Relaxed surfaces of KHf3Sc2B8O2 (R-3m)

Miller indices refer to the conventional cell with roughly a = 3.1 Å, c = 60.8 Å. A slab's termination, or an adsorbate's site, needn't be the most stable one. Unless it was free, the lattice is the bulk crystal's, which may come from another functional.

A (0001) slab (16 B, 6 Hf, 2 K, 4 O and 4 Sc atoms), relaxed in r2SCAN:
32
Lattice="3.1425 0 0 0 5.443 0 0 0 35.8171" pbc="T T F"
K 0 0.077 7.839
O 0 1.773 9.85
O 1.571 4.574 9.763
Sc 0 3.616 10.764
Sc 1.571 0.916 10.857
B 1.571 2.726 12.648
B 0 1.815 12.738
B 1.571 4.536 12.712
B 0 5.439 12.673
Hf 1.571 0.908 14.435
Hf 0 3.629 14.433
B 0 0 16.165
B 0 1.814 16.181
B 1.571 2.721 16.162
B 1.571 4.536 16.176
Hf 1.571 0.907 17.909
Hf 0 3.629 17.909
B 0 0 19.636
B 1.571 2.721 19.641
B 0 1.814 19.652
B 1.571 4.536 19.655
Hf 1.571 0.907 21.382
Hf 0 3.629 21.384
B 0 0 23.079
B 0 1.819 23.144
B 1.571 2.721 23.105
B 1.571 4.531 23.169
Sc 1.571 0.898 24.96
Sc 0 3.642 25.053
O 0 0.041 25.967
O 1.571 2.683 26.054
K 0 1.738 27.978

A (1 0 -1 10) slab (40 B, 15 Hf, 5 K, 10 O and 10 Sc atoms), relaxed in r2SCAN:
80
Lattice="3.1425 0 0 0 22.1956 0 0 0 30.2214" pbc="T T F"
B 0 16.498 8.064
B 1.571 16.691 8.533
Hf 0 18.748 8.745
B 1.571 20.565 8.951
K 1.571 4.377 9.64
B 0 20.964 9.663
Sc 1.571 0.762 9.769
O 0 2.087 9.902
O 0 6.662 10.176
Hf 0 15.528 10.194
B 1.571 17.463 10.257
Sc 1.571 7.888 10.58
B 0 9.953 10.884
B 0 17.835 11.087
Hf 1.571 19.771 11.252
B 0 21.685 11.338
B 1.571 10.407 11.38
Hf 0 12.264 11.644
B 1.571 14.247 11.691
B 1.571 22.164 12.106
Sc 0 1.979 12.164
O 1.571 3.341 12.456
K 0 5.463 12.519
B 0 14.644 12.497
Hf 1.571 16.608 12.631
O 1.571 7.696 12.665
B 0 18.557 12.764
Sc 0 9.056 13.09
B 1.571 11.093 13.199
B 1.571 18.959 13.579
Hf 0 20.915 13.692
B 1.571 0.663 13.785
B 0 11.539 13.962
Hf 1.571 13.455 14.069
B 0 15.403 14.181
B 0 1.089 14.565
Sc 1.571 3.082 14.661
O 0 4.463 15.013
B 1.571 15.798 14.991
K 1.571 6.649 15.111
Hf 0 17.746 15.111
O 0 8.834 15.208
B 1.571 19.694 15.23
Sc 1.571 10.215 15.56
B 0 12.208 15.656
B 0 20.089 16.041
Hf 1.571 22.038 16.152
B 0 1.758 16.259
B 1.571 12.634 16.437
Hf 0 14.578 16.529
B 1.571 16.534 16.642
B 1.571 2.204 17.023
Sc 0 4.241 17.131
B 0 16.936 17.458
O 1.571 5.601 17.557
Hf 1.571 18.885 17.591
K 0 7.834 17.703
B 0 20.848 17.725
O 1.571 9.956 17.766
Sc 0 11.318 18.058
B 1.571 13.329 18.116
B 1.571 21.246 18.53
Hf 0 1.033 18.577
B 1.571 2.89 18.842
B 0 13.808 18.884
Hf 1.571 15.721 18.97
B 0 17.658 19.135
B 0 3.344 19.338
Sc 1.571 5.409 19.641
O 0 6.635 20.045
B 1.571 18.03 19.965
Hf 0 19.964 20.027
O 0 11.21 20.32
Sc 1.571 12.535 20.452
K 1.571 8.92 20.582
B 0 14.528 20.559
B 1.571 14.927 21.27
Hf 0 16.745 21.476
B 1.571 18.802 21.689
B 0 18.995 22.157

A (11-26) slab (56 B, 21 Hf, 7 K, 14 O and 14 Sc atoms), relaxed in r2SCAN:
112
Lattice="5.443 0 0 1.8143 20.4994 0 0 0 26.3893" pbc="T T F"
K 3.635 9.262 7.927
B 2.01 4.156 8.024
B 3.541 4.186 8.039
Sc 5.612 5.885 8.071
Hf 4.509 15.954 8.092
O 1.67 7.117 8.302
B 2.684 17.484 8.321
B 6.367 17.49 8.326
Hf 4.533 19.276 8.488
B 0.885 0.443 8.831
B 4.591 0.456 8.826
O 5.544 11.096 8.873
Hf 2.747 2.085 8.952
Sc 1.649 12.297 9.028
B 4.604 3.876 9.275
B 0.925 3.984 9.317
B 3.64 14.051 9.387
B 5.372 14.1 9.392
Sc 2.754 5.895 9.552
O 4.579 6.838 9.631
Hf 1.792 15.618 9.584
B 3.628 17.34 9.844
B 5.427 17.351 9.841
K 0.886 8.9 9.909
Hf 1.815 19.018 10.033
O 2.703 10.887 10.213
B 1.825 0.216 10.326
B 3.642 0.231 10.326
Sc 4.507 11.909 10.441
Hf 5.466 1.957 10.55
B 1.859 3.651 10.846
B 3.644 3.711 10.863
B 2.718 13.75 10.883
B 6.317 13.657 10.872
Sc 5.491 5.5 11.137
Hf 4.522 15.424 11.183
O 1.832 6.597 11.352
B 2.713 17.099 11.401
B 6.34 17.088 11.401
K 3.628 8.622 11.505
Hf 4.538 18.806 11.644
B 0.921 0.012 11.886
B 4.542 0.005 11.881
O 5.408 10.591 11.93
Hf 2.737 1.728 12.115
Sc 1.77 11.644 12.091
B 4.56 3.422 12.39
B 0.927 3.482 12.407
B 3.606 13.421 12.428
B 5.417 13.49 12.449
Sc 2.755 5.278 12.723
Hf 1.797 15.158 12.713
O 4.552 6.357 12.899
B 3.616 16.87 12.959
B 5.439 16.883 12.961
K 0.907 8.323 13.195
Hf 1.814 18.572 13.195
B 3.633 20.262 13.429
B 5.456 20.275 13.43
O 2.705 10.289 13.49
Hf 5.461 1.487 13.677
Sc 4.502 11.367 13.667
B 1.84 3.155 13.94
B 3.652 3.225 13.961
B 2.697 13.223 14
B 6.331 13.163 13.983
Sc 5.487 5.001 14.299
Hf 4.52 14.918 14.274
O 1.849 6.055 14.46
B 2.715 16.64 14.508
B 6.336 16.633 14.503
Hf 4.534 18.339 14.745
K 3.629 8.023 14.884
O 5.426 10.048 15.037
B 6.358 20.046 14.988
B 2.732 20.057 14.988
Hf 2.736 1.222 15.206
Sc 1.766 11.145 15.252
B 4.54 2.895 15.506
B 0.94 2.989 15.517
B 3.614 12.935 15.526
B 5.398 12.994 15.543
Hf 1.791 14.689 15.84
Sc 2.75 4.736 15.949
B 3.616 16.414 16.063
B 5.432 16.429 16.064
O 4.554 5.759 16.176
Hf 1.814 18.126 16.356
K 0.928 7.746 16.481
B 3.645 19.794 16.548
B 5.444 19.805 16.545
Hf 5.465 1.028 16.806
O 2.679 9.807 16.759
Sc 4.504 10.75 16.837
B 1.886 2.546 16.997
B 3.617 2.594 17.002
B 6.333 12.661 17.073
B 2.653 12.77 17.115
Sc 5.608 4.348 17.362
Hf 4.51 14.561 17.437
O 1.713 5.55 17.516
B 2.666 16.189 17.563
B 6.372 16.203 17.558
Hf 4.538 17.869 17.901
O 5.587 9.528 18.087
B 2.704 19.654 18.063
B 6.387 19.661 18.069
Hf 2.748 0.691 18.297
Sc 1.646 10.761 18.318
B 3.717 12.46 18.35
B 5.248 12.489 18.365
K 3.622 7.383 18.462

A (10-14) slab (32 B, 12 Hf, 4 K, 8 O and 8 Sc atoms), relaxed in r2SCAN:
64
Lattice="3.1425 0 0 0 20.5795 0 0 0 30.18" pbc="T T F"
Hf 0 3.517 7.923
B 1.571 5.201 8.55
B 1.571 2.116 9.046
B 0 5.441 9.344
B 0 2.076 9.863
Sc 1.571 7.342 9.94
O 0 8.608 10.383
Hf 1.571 3.949 10.607
K 1.571 10.859 10.573
Hf 1.571 0.555 11.088
B 0 5.758 11.152
O 0 12.897 11.619
B 0 2.379 11.714
B 1.571 6.009 12.017
B 0 19.717 12.226
Sc 1.571 14.002 12.286
Sc 0 7.915 12.545
B 1.571 2.533 12.609
B 1.571 19.693 13.037
B 0 15.905 13.054
O 1.571 9.162 13.162
Hf 0 4.415 13.252
B 1.571 16.228 13.627
K 0 11.223 13.656
Hf 0 1.012 13.776
B 1.571 6.245 13.827
Hf 0 18.069 14.204
O 1.571 13.309 14.287
B 1.571 2.861 14.423
B 0 6.475 14.663
B 1.571 19.957 14.872
Sc 0 14.514 14.984
Sc 1.571 8.465 15.196
B 0 3.022 15.308
B 1.571 16.504 15.517
B 0 20.117 15.757
O 0 9.67 15.893
Hf 1.571 4.91 15.977
Hf 1.571 1.387 16.404
B 0 16.734 16.353
K 1.571 11.756 16.524
B 0 6.751 16.553
Hf 1.571 18.564 16.928
O 0 13.817 17.018
B 0 3.286 17.143
B 1.571 7.074 17.126
Sc 1.571 15.064 17.635
B 0 20.446 17.571
Sc 0 8.977 17.894
B 1.571 3.262 17.954
B 0 16.97 18.163
B 1.571 0.02 18.466
O 1.571 10.082 18.561
B 1.571 17.221 19.028
Hf 0 1.845 19.092
K 0 12.12 19.607
Hf 0 19.03 19.573
O 1.571 14.371 19.797
Sc 0 15.637 20.24
B 1.571 0.323 20.317
B 1.571 17.538 20.836
B 0 0.283 21.134
B 0 17.778 21.63
Hf 1.571 19.461 22.257

A (01-12) slab (32 B, 12 Hf, 4 K, 8 O and 8 Sc atoms), relaxed in r2SCAN:
64
Lattice="3.1425 0 0 0 20.3382 0 0 0 28.4932" pbc="T T F"
Hf 0 3.515 7.992
Sc 0 6.893 8.309
B 1.571 1.889 8.696
B 1.571 5.058 9.032
O 1.571 7.987 8.999
B 0 1.665 9.462
K 0 10.143 9.57
B 0 5.092 9.915
Hf 1.571 20.212 10.224
Hf 1.571 3.28 10.687
B 0 14.772 10.86
B 0 18.537 10.93
Sc 1.571 6.781 10.951
O 1.571 11.586 11.216
B 0 1.46 11.318
B 1.571 14.769 11.298
B 1.571 18.298 11.697
B 0 4.873 11.751
O 0 7.786 11.913
Sc 0 12.593 11.965
B 1.571 1.354 12.216
Hf 0 16.517 12.437
B 1.571 4.836 12.648
K 1.571 9.629 12.853
Hf 0 19.917 12.927
B 1.571 14.548 13.158
Hf 0 2.978 13.363
B 1.571 18.076 13.56
Sc 0 6.547 13.686
O 0 11.591 13.868
B 1.571 1.16 14.045
B 0 14.534 14.035
B 0 17.965 14.448
B 1.571 4.59 14.458
O 1.571 7.533 14.626
Sc 1.571 12.577 14.807
B 0 1.049 14.933
Hf 1.571 16.146 15.13
B 0 4.577 15.335
K 0 9.496 15.64
Hf 1.571 19.546 15.566
B 0 14.288 15.845
Hf 1.571 2.607 16.057
B 0 17.77 16.277
Sc 1.571 6.531 16.528
O 1.571 11.339 16.58
B 1.571 14.251 16.742
B 0 0.827 16.796
B 0 4.356 17.195
B 1.571 17.664 17.175
O 0 7.538 17.277
Sc 0 12.343 17.543
B 1.571 0.588 17.563
B 1.571 4.352 17.633
Hf 0 15.844 17.807
Hf 0 19.251 18.269
B 1.571 14.032 18.578
K 1.571 8.981 18.923
B 1.571 17.459 19.031
O 0 11.138 19.494
B 0 14.066 19.461
B 0 17.235 19.797
Sc 1.571 12.231 20.184
Hf 1.571 15.609 20.501

A (11-20) slab (56 B, 21 Hf, 7 K, 14 O and 14 Sc atoms), relaxed in r2SCAN:
112
Lattice="5.443 0 0 1.8143 20.2571 0 0 0 24.9876" pbc="T T F"
K 3.629 10.129 7.13
Hf 0 0 7.718
Hf 5.479 3.389 7.737
Sc 5.622 6.845 7.74
Sc 1.636 13.412 7.74
Hf 1.778 16.868 7.737
B 1.856 1.717 7.829
B 3.613 1.708 7.831
O 1.69 8.126 7.825
O 5.568 12.132 7.825
B 3.644 18.549 7.831
B 5.401 18.54 7.829
B 1.922 5.108 7.89
B 3.589 5.174 7.915
B 3.669 15.083 7.915
B 5.335 15.149 7.89
Sc 2.764 7.087 9.204
O 4.576 8.066 9.207
K 0.907 10.129 9.155
O 2.681 12.191 9.207
Sc 4.493 13.17 9.204
Hf 2.722 0 9.325
B 0.911 1.72 9.341
B 4.557 1.718 9.337
Hf 2.746 3.415 9.336
B 4.577 5.114 9.342
B 2.68 15.143 9.342
Hf 4.511 16.842 9.336
B 2.7 18.539 9.337
B 6.346 18.537 9.341
B 0.928 5.187 9.366
B 6.33 15.07 9.366
K 3.629 10.129 10.77
Hf 0 0 10.932
B 1.82 1.715 10.925
B 3.646 1.724 10.926
Hf 5.464 3.449 10.93
B 1.846 5.142 10.931
B 3.652 5.205 10.932
Sc 5.483 7.037 10.881
O 1.846 8.099 10.907
O 5.412 12.158 10.907
Sc 1.774 13.22 10.881
B 3.605 15.052 10.932
B 5.411 15.115 10.931
Hf 1.794 16.808 10.93
B 3.612 18.534 10.926
B 5.437 18.542 10.925
Hf 2.722 0 12.494
B 0.923 1.728 12.494
B 4.543 1.724 12.494
Hf 2.741 3.459 12.494
B 0.933 5.232 12.494
B 4.557 5.173 12.494
Sc 2.753 7.044 12.494
O 4.566 8.135 12.494
K 0.907 10.129 12.494
O 2.691 12.122 12.494
Sc 4.504 13.213 12.494
B 6.324 15.025 12.494
B 2.7 15.084 12.494
Hf 4.516 16.799 12.494
B 2.715 18.533 12.494
B 6.334 18.529 12.494
Hf 0 0 14.056
B 1.82 1.715 14.063
B 3.646 1.724 14.062
Hf 5.464 3.449 14.058
B 1.846 5.142 14.056
B 3.652 5.205 14.055
Sc 5.483 7.037 14.106
O 1.846 8.099 14.08
O 5.412 12.158 14.08
Sc 1.774 13.22 14.106
B 3.605 15.052 14.055
B 5.411 15.115 14.056
Hf 1.794 16.808 14.058
B 3.612 18.534 14.062
B 5.437 18.542 14.063
K 3.629 10.129 14.218
B 0.911 1.72 15.647
B 4.577 5.114 15.645
B 0.928 5.187 15.622
B 2.68 15.143 15.645
B 6.33 15.07 15.622
B 6.346 18.537 15.647
Hf 2.722 0 15.663
B 4.557 1.718 15.65
Hf 2.746 3.415 15.651
Hf 4.511 16.842 15.651
B 2.7 18.539 15.65
Sc 2.764 7.087 15.783
O 4.576 8.066 15.78
K 0.907 10.129 15.833
O 2.681 12.191 15.78
Sc 4.493 13.17 15.783
B 1.922 5.108 17.098
B 3.589 5.174 17.073
B 3.669 15.083 17.073
B 5.335 15.149 17.098
B 1.856 1.717 17.159
B 3.613 1.708 17.157
Sc 5.622 6.845 17.248
O 1.69 8.126 17.163
O 5.568 12.132 17.163
Sc 1.636 13.412 17.248
B 3.644 18.549 17.157
B 5.401 18.54 17.159
Hf 0 0 17.27
Hf 5.479 3.389 17.251
Hf 1.778 16.868 17.251
K 3.629 10.129 17.858

A (11-26) slab (56 B, 21 Hf, 7 K, 14 O and 14 Sc atoms), relaxed in r2SCAN with the first 42 atoms held:
112
Lattice="5.443 0 0 1.8143 20.4994 0 0 0 26.2149" pbc="T T F"
Sc 2.722 5.765 11.22
Hf 1.814 15.62 11.158
O 4.536 6.862 11.39
B 3.629 17.33 11.424
B 5.443 17.344 11.426
K 0.907 8.804 11.691
Hf 1.814 19.054 11.691
B 1.814 0.265 11.957
B 3.629 0.279 11.959
O 2.722 10.747 11.993
Hf 5.443 1.989 12.224
Sc 4.536 11.844 12.163
B 6.35 13.618 12.438
B 2.722 13.681 12.448
B 1.814 3.687 12.487
B 3.629 3.75 12.497
Hf 4.536 15.379 12.711
Sc 5.443 5.524 12.772
O 1.814 6.621 12.943
B 2.722 17.103 12.979
B 6.35 17.089 12.977
K 3.629 8.564 13.244
Hf 4.536 18.813 13.244
B 0.907 0.038 13.511
B 4.536 0.024 13.509
O 5.443 10.506 13.545
Sc 1.814 11.603 13.715
Hf 2.722 1.748 13.777
B 4.536 3.446 14.04
B 0.907 3.509 14.05
B 3.629 13.377 13.991
B 5.443 13.44 14.001
Sc 2.722 5.283 14.325
Hf 1.814 15.138 14.264
O 4.536 6.38 14.495
B 3.629 16.848 14.529
B 5.443 16.863 14.531
K 0.907 8.323 14.797
Hf 1.814 18.572 14.797
O 2.722 10.265 15.098
B 3.629 20.282 15.062
B 5.443 20.296 15.064
K 0.95 9.524 7.923
B 5.28 14.299 8.045
B 3.726 14.405 8.01
B 0.798 4.427 8.119
B 4.709 4.397 8.103
Sc 2.855 6.104 8.126
Hf 1.826 16.235 8.062
O 4.356 7.326 8.337
B 3.655 17.829 8.372
B 5.421 17.834 8.37
Hf 1.816 19.549 8.534
B 1.865 0.737 8.912
B 3.597 0.722 8.915
Hf 5.454 2.344 9.042
O 2.768 11.201 8.978
Sc 4.366 12.363 9.07
B 2.678 14.246 9.319
B 6.36 14.19 9.323
B 1.863 4.115 9.352
B 3.626 4.227 9.398
Sc 5.446 6.149 9.611
Hf 4.539 15.938 9.611
O 1.836 7.061 9.7
B 2.717 17.605 9.872
B 6.362 17.596 9.869
K 3.616 9.065 10.001
Hf 4.539 19.295 10.11
O 5.436 11.039 10.333
B 0.913 0.497 10.405
B 4.536 0.484 10.402
Sc 1.794 12.044 10.51
Hf 2.728 2.219 10.65
B 4.559 3.907 10.931
B 0.9 3.962 10.95
B 3.626 13.882 10.903
B 5.432 13.958 10.906
Hf 5.443 1.473 15.29
Sc 4.513 11.36 15.26
B 2.716 13.232 15.547
B 6.36 13.176 15.535
B 1.798 3.164 15.593
B 3.639 3.257 15.603
Hf 4.535 14.896 15.865
Sc 5.435 5.034 15.996
B 2.711 16.619 16.096
B 6.359 16.605 16.098
O 1.795 6.043 16.234
Hf 4.537 18.324 16.406
K 3.558 8.093 16.614
B 2.716 20.029 16.61
B 6.359 20.018 16.613
Hf 2.73 1.272 16.884
O 5.434 10.061 16.872
Sc 1.81 11.17 16.883
B 3.677 12.88 16.98
B 5.42 12.973 17.017
B 4.589 2.807 17.086
B 0.875 2.854 17.086
Sc 2.851 4.635 17.419
Hf 1.816 14.686 17.41
O 4.391 5.851 17.563
B 3.652 16.379 17.586
B 5.409 16.366 17.594
Hf 1.819 18.064 17.932
B 3.664 19.875 18.128
B 5.416 19.868 18.125
O 2.792 10.078 18.277
Sc 4.425 11.142 18.302
Hf 5.458 0.91 18.359
K 0.805 7.698 18.437

A (11-23) slab (56 B, 21 Hf, 7 K, 14 O and 14 Sc atoms), relaxed in r2SCAN with the first 41 atoms held:
112
Lattice="5.443 0 0 -0.9072 20.3179 0 0 0 26.3931" pbc="T T F"
Hf 1.814 19.71 11.182
B 0.907 1.132 11.317
B 4.536 1.118 11.316
Hf 2.722 2.858 11.451
B 0.907 4.634 11.588
B 4.536 4.57 11.584
Sc 2.722 6.424 11.727
O 4.536 7.531 11.813
K 0.907 9.491 11.965
O 2.722 11.451 12.117
Sc 4.536 12.557 12.203
B 0.907 14.347 12.342
B 2.722 14.411 12.347
Hf 4.536 16.124 12.48
B 0.907 17.849 12.614
B 2.722 17.864 12.615
Hf 4.536 19.589 12.748
B 1.814 0.996 12.882
B 3.629 1.01 12.883
Hf 0 2.736 13.017
B 1.814 4.449 13.15
B 3.629 4.512 13.155
Sc 0 6.303 13.294
O 1.814 7.409 13.38
K 3.629 9.369 13.532
O 0 11.329 13.684
Sc 1.814 12.436 13.77
B 3.629 14.226 13.908
B 0 14.29 13.913
Hf 1.814 16.002 14.046
B 0 17.742 14.181
B 3.629 17.728 14.18
Hf 1.814 19.467 14.315
B 0.907 0.889 14.45
B 4.536 0.875 14.449
Hf 2.722 2.615 14.584
B 4.536 4.327 14.717
B 0.907 4.391 14.722
Sc 2.722 6.181 14.86
O 4.536 7.288 14.946
K 0.907 9.248 15.098
Hf 1.797 16.609 7.848
B -0.035 18.151 7.962
B 3.656 18.161 7.969
Hf 1.804 19.97 8.011
B 0.881 1.338 8.233
B 4.571 1.343 8.231
Hf 2.742 3.034 8.276
K 0.898 9.772 8.267
B 0.838 4.815 8.594
B 4.624 4.751 8.56
Sc 2.868 6.498 8.56
O 4.381 7.758 8.736
O 2.859 11.783 9.018
Sc 4.406 12.984 9.061
B 0.936 14.773 9.267
B 2.667 14.821 9.265
Hf 4.526 16.363 9.35
B 0.911 18.12 9.49
B 2.712 18.128 9.485
Hf 4.534 19.823 9.566
B 1.827 1.24 9.737
B 3.623 1.241 9.74
Hf 0.008 2.934 9.86
B 1.833 4.641 10.003
B 3.623 4.712 10.034
Sc 0.009 6.63 10.047
O 1.823 7.594 10.11
K 3.611 9.653 10.222
O 0.008 11.675 10.372
Sc 1.815 12.685 10.512
B 3.617 14.489 10.777
B 0.014 14.578 10.778
Hf 1.813 16.285 10.955
B -0.003 17.983 11.056
B 3.626 17.974 11.057
O 2.721 11.23 15.239
Sc 4.509 12.338 15.366
B 0.91 14.138 15.471
B 2.695 14.198 15.486
Hf 4.528 15.9 15.636
B 0.902 17.636 15.747
B 2.72 17.649 15.75
Hf 4.534 19.361 15.904
B 1.826 0.756 16.027
B 3.623 0.758 16.024
Hf 0.009 2.452 16.159
B 1.834 4.151 16.289
B 3.623 4.227 16.269
Sc 0.011 6.113 16.55
O 1.824 7.08 16.641
K 3.623 9.09 16.813
O -0.027 11.129 16.967
Sc 1.798 12.067 16.971
B 3.625 13.993 17.041
B -0.053 14.105 17.076
Hf 1.8 15.903 17.251
B -0.052 17.515 17.254
B 3.661 17.532 17.25
B 0.88 0.632 17.526
B 4.57 0.636 17.529
Hf 1.809 19.238 17.502
B 4.623 4.034 17.731
B 0.84 4.102 17.71
Hf 2.742 2.303 17.753
Sc 2.869 5.754 18.005
O 4.386 7.022 18.025
O 2.884 10.972 18.323
B 1.01 13.895 18.333
B 2.542 13.924 18.348
Sc 4.385 12.213 18.452
K 0.886 8.882 18.819

A (11-29) slab (56 B, 21 Hf, 7 K, 14 O and 14 Sc atoms), relaxed in r2SCAN with the first 46 atoms held:
112
Lattice="5.443 0 0 -0.9072 20.7983 0 0 0 27.7837" pbc="T T F"
Hf 0 1.961 11.948
K 0.907 8.797 11.926
Hf 1.814 15.633 11.903
B 1.814 3.634 12.337
B 0 17.332 12.299
B 3.629 17.318 12.295
B 3.629 3.696 12.352
O 2.722 10.711 12.371
Sc 4.536 11.792 12.623
Hf 1.814 19.018 12.691
Sc 0 5.445 12.759
O 1.814 6.526 13.01
B 0.907 13.541 13.03
B 2.722 13.603 13.044
B 0 20.717 13.086
B 3.629 20.703 13.083
Hf 4.536 15.276 13.433
Hf 2.722 1.605 13.478
K 3.629 8.441 13.456
B 0.907 16.962 13.826
B 2.722 16.976 13.829
B 0.907 3.34 13.882
B 4.536 3.278 13.868
O 0 10.355 13.902
Sc 1.814 11.436 14.153
Hf 4.536 18.662 14.221
Sc 2.722 5.089 14.289
O 4.536 6.17 14.541
B 0 13.247 14.574
B 3.629 13.185 14.56
B 0.907 20.347 14.613
B 2.722 20.361 14.617
Hf 0 1.248 15.009
K 0.907 8.084 14.986
Hf 1.814 14.92 14.964
B 1.814 2.921 15.398
B 3.629 2.984 15.413
O 2.722 9.999 15.432
B 0 16.62 15.359
B 3.629 16.606 15.356
Sc 4.536 11.08 15.683
Sc 0 4.733 15.82
Hf 1.814 18.305 15.751
O 1.814 5.813 16.071
B 0.907 12.829 16.09
B 2.722 12.891 16.105
K 1.269 9.585 7.747
O 0.251 11.842 7.886
Sc 1.735 13.081 8.029
B -0.076 14.723 8.581
B 3.716 14.654 8.602
Hf 1.8 16.46 8.823
O 2.72 11.567 9.223
B -0.032 18.061 9.29
B 3.656 18.064 9.292
Sc 4.56 12.457 9.396
Hf 1.82 19.762 9.586
Sc 0.096 5.959 9.741
O 1.702 7.046 9.933
K 3.628 9.167 10.048
B 0.92 14.318 9.989
B 2.712 14.394 9.985
B 0.876 0.633 10.088
B 4.576 0.649 10.082
Hf 2.723 2.312 10.378
Hf 4.533 16.056 10.371
B 0.916 17.703 10.76
B 2.711 17.705 10.757
B 4.566 3.969 10.885
B 0.854 4.061 10.926
O -0.009 11.126 10.851
Sc 1.808 12.118 11.032
Hf 4.538 19.399 11.133
Sc 2.706 5.774 11.174
O 4.531 6.837 11.311
B 1.824 0.274 11.54
B 3.62 0.285 11.542
B 3.634 13.939 11.518
B -0.007 13.992 11.525
B 0.006 19.985 16.128
B 3.621 19.98 16.128
Hf 2.718 0.874 16.541
Hf 4.529 14.581 16.518
K 3.61 7.703 16.747
B 4.542 2.52 16.916
B 0.9 2.587 16.924
O 0.195 9.597 16.913
B 0.912 16.246 16.897
B 2.709 16.246 16.903
Sc 1.689 10.839 17.192
Hf 4.533 17.917 17.311
Sc 2.705 4.45 17.465
B 3.707 12.527 17.482
B -0.08 12.583 17.534
O 4.532 5.37 17.649
B 0.91 19.601 17.671
B 2.708 19.604 17.674
Hf -0.008 0.441 18.046
Hf 1.79 14.228 18.065
B -0.035 15.9 18.365
B 3.657 15.903 18.365
B 1.843 2.119 18.478
B 3.607 2.164 18.477
K 0.59 7.371 18.821
Sc 0.101 3.976 18.888
Hf 1.813 17.546 18.859
O 1.657 5.141 18.974
B -0.031 19.257 19.147
B 3.65 19.255 19.151
Hf 2.71 0.028 19.575
B 4.681 1.924 19.74
B 0.788 1.857 19.758
